Relaxed surfaces of KGe3AsP2 (Pmc21)

Miller indices refer to the conventional cell with roughly a = 3.8 Å, b = 9.4 Å, c = 10.9 Å. A slab's termination, or an adsorbate's site, needn't be the most stable one. Unless it was free, the lattice is the bulk crystal's, which may come from another functional.

A (010) slab (4 As, 12 Ge, 4 K and 8 P atoms), relaxed in r2SCAN+rVV10:
28
Lattice="3.6926 0 0 0 10.5829 0 0 0 31.9646" pbc="T T F"
K 0 10.578 8.068
P 1.846 6.048 8.222
Ge 0 7.404 8.916
P 0 2.951 9.443
Ge 1.846 4.366 9.792
As 1.846 0.06 10.746
Ge 0 1.571 11.35
Ge 0 6.82 11.404
As 1.846 5.315 12.037
Ge 1.846 9.624 12.944
P 0 8.231 13.311
Ge 0 2.204 13.807
P 1.846 0.797 14.448
K 0 5.342 14.949
K 0 0.051 17.016
P 1.846 6.089 17.517
Ge 0 7.495 18.158
P 0 2.939 18.653
Ge 1.846 4.332 19.021
As 1.846 0.024 19.927
Ge 0 1.528 20.561
Ge 0 6.862 20.615
As 1.846 5.351 21.218
Ge 1.846 9.657 22.172
P 0 8.243 22.522
Ge 0 2.112 23.049
P 1.846 0.757 23.743
K 0 5.286 23.896

A (031) slab (8 As, 24 Ge, 8 K and 16 P atoms), relaxed in r2SCAN+rVV10 with the first 19 atoms held:
56
Lattice="3.6926 0 0 0 33.0375 0 0 0 28.6075" pbc="T T F"
P 1.846 2.888 12.046
P 0 16.262 12.548
Ge 1.846 17.714 12.614
Ge 0 20.519 13.511
P 1.846 8.852 13.634
Ge 0 10.374 13.901
Ge 0 26.903 13.938
Ge 1.846 23.634 14.053
K 0 30.231 14.364
As 1.846 19.235 14.516
As 1.846 13.742 14.561
K 0 2.796 14.699
Ge 0 15.363 14.729
P 0 22.44 14.881
P 1.846 25.756 14.973
P 0 6.092 15.475
Ge 1.846 7.544 15.542
Ge 0 10.349 16.438
P 1.846 31.719 16.562
P 1.846 29.218 7.741
Ge 0 30.704 8.16
As 1.846 0.66 8.701
Ge 0 2.233 8.844
K 0 23.233 9.093
P 0 26.449 9.615
Ge 1.846 27.935 9.636
P 1.846 18.94 10.668
Ge 0 30.627 10.706
Ge 0 3.812 10.817
Ge 0 20.438 10.956
Ge 1.846 0.701 11.19
As 1.846 23.956 11.662
As 1.846 29.299 11.67
Ge 0 25.591 11.789
K 0 13.083 11.985
P 0 32.567 12.077
K 0 6.654 12.234
Ge 0 16.63 16.944
Ge 0 0.116 16.981
Ge 1.846 13.47 17.012
K 0 19.911 17.055
As 1.846 9.064 17.419
As 1.846 3.54 17.471
K 0 26.182 17.485
Ge 0 5.149 17.672
P 0 12.247 17.804
P 1.846 15.538 18.003
P 0 29.05 18.359
Ge 1.846 30.393 18.555
Ge 0 0.142 19.499
Ge 0 6.483 19.832
Ge 1.846 3.272 19.934
K 0 9.737 20.037
As 1.846 31.911 20.462
P 0 2.105 20.774
P 1.846 5.394 20.868

A (031) slab (8 As, 24 Ge, 8 K and 16 P atoms), relaxed in r2SCAN+rVV10 with the first 19 atoms held:
56
Lattice="3.6926 0 0 0 33.0375 0 0 0 28.6075" pbc="T T F"
P 1.846 2.888 12.046
P 0 16.262 12.548
Ge 1.846 17.714 12.614
Ge 0 20.519 13.511
P 1.846 8.852 13.634
Ge 0 10.374 13.901
Ge 0 26.903 13.938
Ge 1.846 23.634 14.053
K 0 30.231 14.364
As 1.846 19.235 14.516
As 1.846 13.742 14.561
K 0 2.796 14.699
Ge 0 15.363 14.729
P 0 22.44 14.881
P 1.846 25.756 14.973
P 0 6.092 15.475
Ge 1.846 7.544 15.542
Ge 0 10.349 16.438
P 1.846 31.719 16.562
P 1.846 29.281 7.76
Ge 0 30.747 8.246
As 1.846 0.608 8.745
Ge 0 2.201 8.778
K 0 23.232 9.094
P 0 26.47 9.604
Ge 1.846 27.963 9.645
P 1.846 18.942 10.668
Ge 0 3.779 10.784
Ge 0 30.64 10.776
Ge 0 20.442 10.955
Ge 1.846 0.697 11.217
As 1.846 23.962 11.656
As 1.846 29.288 11.699
Ge 0 25.6 11.783
K 0 13.078 11.985
P 0 32.578 12.134
K 0 6.617 12.239
Ge 0 16.632 16.943
Ge 0 0.109 16.995
Ge 1.846 13.469 17.014
K 0 19.908 17.065
As 1.846 9.064 17.42
As 1.846 3.522 17.468
K 0 26.149 17.499
Ge 0 5.136 17.671
P 0 12.246 17.807
P 1.846 15.54 18.002
P 0 29.037 18.284
Ge 1.846 30.372 18.538
Ge 0 0.109 19.511
Ge 0 6.461 19.838
Ge 1.846 3.245 19.933
K 0 9.715 20.041
As 1.846 31.868 20.466
P 0 2.078 20.777
P 1.846 5.366 20.871

A (011) slab (8 As, 24 Ge, 8 K and 16 P atoms), relaxed in r2SCAN+rVV10 with the first 22 atoms held:
56
Lattice="7.3852 0 0 0 13.9822 0 0 0 29.3929" pbc="T T F"
P 1.846 5.564 12.249
P 5.539 5.564 12.249
Ge 1.846 3.252 12.302
Ge 5.539 3.252 12.302
Ge 0 0.197 13.114
Ge 3.693 0.197 13.114
Ge 1.846 11.256 13.474
Ge 5.539 11.256 13.474
P 0 2.515 13.554
P 3.693 2.515 13.554
P 0 9.91 14.021
P 3.693 9.91 14.021
As 1.846 13.434 14.564
As 5.539 13.434 14.564
K 0 6.591 14.696
K 3.693 6.591 14.696
Ge 0 10.007 16.379
Ge 3.693 10.007 16.379
K 0 1.363 16.738
K 3.693 1.363 16.738
As 1.846 8.464 16.905
As 5.539 8.464 16.905
K 0 0.711 7.943
Ge 0 3.944 9.172
Ge 3.693 3.811 9.718
As 1.791 2.395 10.004
As 5.594 2.395 10.004
Ge 0 5.982 10.748
Ge 3.693 13.219 10.742
Ge 3.693 6.033 10.801
K 0 9.184 10.838
K 3.693 9.215 10.758
Ge 0 13.141 10.807
P 1.859 11.685 11.175
P 5.526 11.685 11.175
P 1.839 4.206 17.502
P 5.547 4.206 17.502
Ge 3.693 12.146 17.705
Ge 0 12.165 17.736
Ge 0 5.639 17.793
Ge 3.693 5.622 17.797
P 1.849 11.584 19.145
P 5.536 11.584 19.145
Ge 1.847 9.275 19.245
Ge 5.538 9.275 19.245
Ge 1.827 3.324 19.812
Ge 5.558 3.324 19.812
P 3.693 1.984 19.943
P 0 1.932 19.959
Ge 0 6.311 20.171
Ge 3.693 6.297 20.175
P 0 8.611 20.543
P 3.693 8.603 20.54
As 1.841 5.262 21.349
As 5.544 5.262 21.349
K 3.693 13.132 21.353

A (010) slab (8 As, 24 Ge, 8 K and 16 P atoms), relaxed in r2SCAN+rVV10:
56
Lattice="7.3852 0 0 0 10.5829 0 0 0 35.7078" pbc="T T F"
K 0 4.38 8.5
K 3.693 0.02 9.895
P 1.85 6.134 10.229
P 5.535 6.134 10.229
Ge 3.693 7.497 10.893
Ge 0 7.576 10.884
P 0 2.977 11.336
P 3.693 2.991 11.335
Ge 1.846 4.386 11.76
Ge 5.54 4.386 11.76
As 1.836 -0.001 12.558
As 5.549 -0.001 12.558
Ge 0 1.495 13.164
Ge 3.693 1.508 13.183
Ge 3.693 6.848 13.362
Ge 0 6.867 13.35
As 1.841 5.351 13.985
As 5.544 5.351 13.985
Ge 1.846 9.667 14.809
Ge 5.539 9.667 14.809
P 0 8.281 15.247
P 3.693 8.282 15.238
Ge 0 2.25 15.591
Ge 3.693 2.251 15.609
P 1.844 0.865 16.286
P 5.541 0.865 16.286
K 0 5.342 16.889
K 3.693 5.352 16.888
K 0 0.051 18.818
K 3.693 0.061 18.82
P 1.844 6.156 19.422
P 5.541 6.156 19.422
Ge 0 7.541 20.117
Ge 3.693 7.542 20.099
P 0 2.99 20.461
P 3.693 2.99 20.47
Ge 1.846 4.375 20.899
Ge 5.539 4.375 20.899
As 1.841 0.059 21.723
As 5.544 0.059 21.723
Ge 3.693 1.556 22.346
Ge 0 1.576 22.358
Ge 0 6.787 22.544
Ge 3.693 6.8 22.525
As 1.836 5.291 23.149
As 5.549 5.291 23.149
Ge 1.846 9.678 23.948
Ge 5.54 9.678 23.948
P 0 8.268 24.372
P 3.693 8.282 24.373
Ge 3.693 2.205 24.815
Ge 0 2.285 24.824
P 1.85 0.843 25.479
P 5.535 0.843 25.479
K 3.693 5.311 25.813
K 0 9.672 27.208
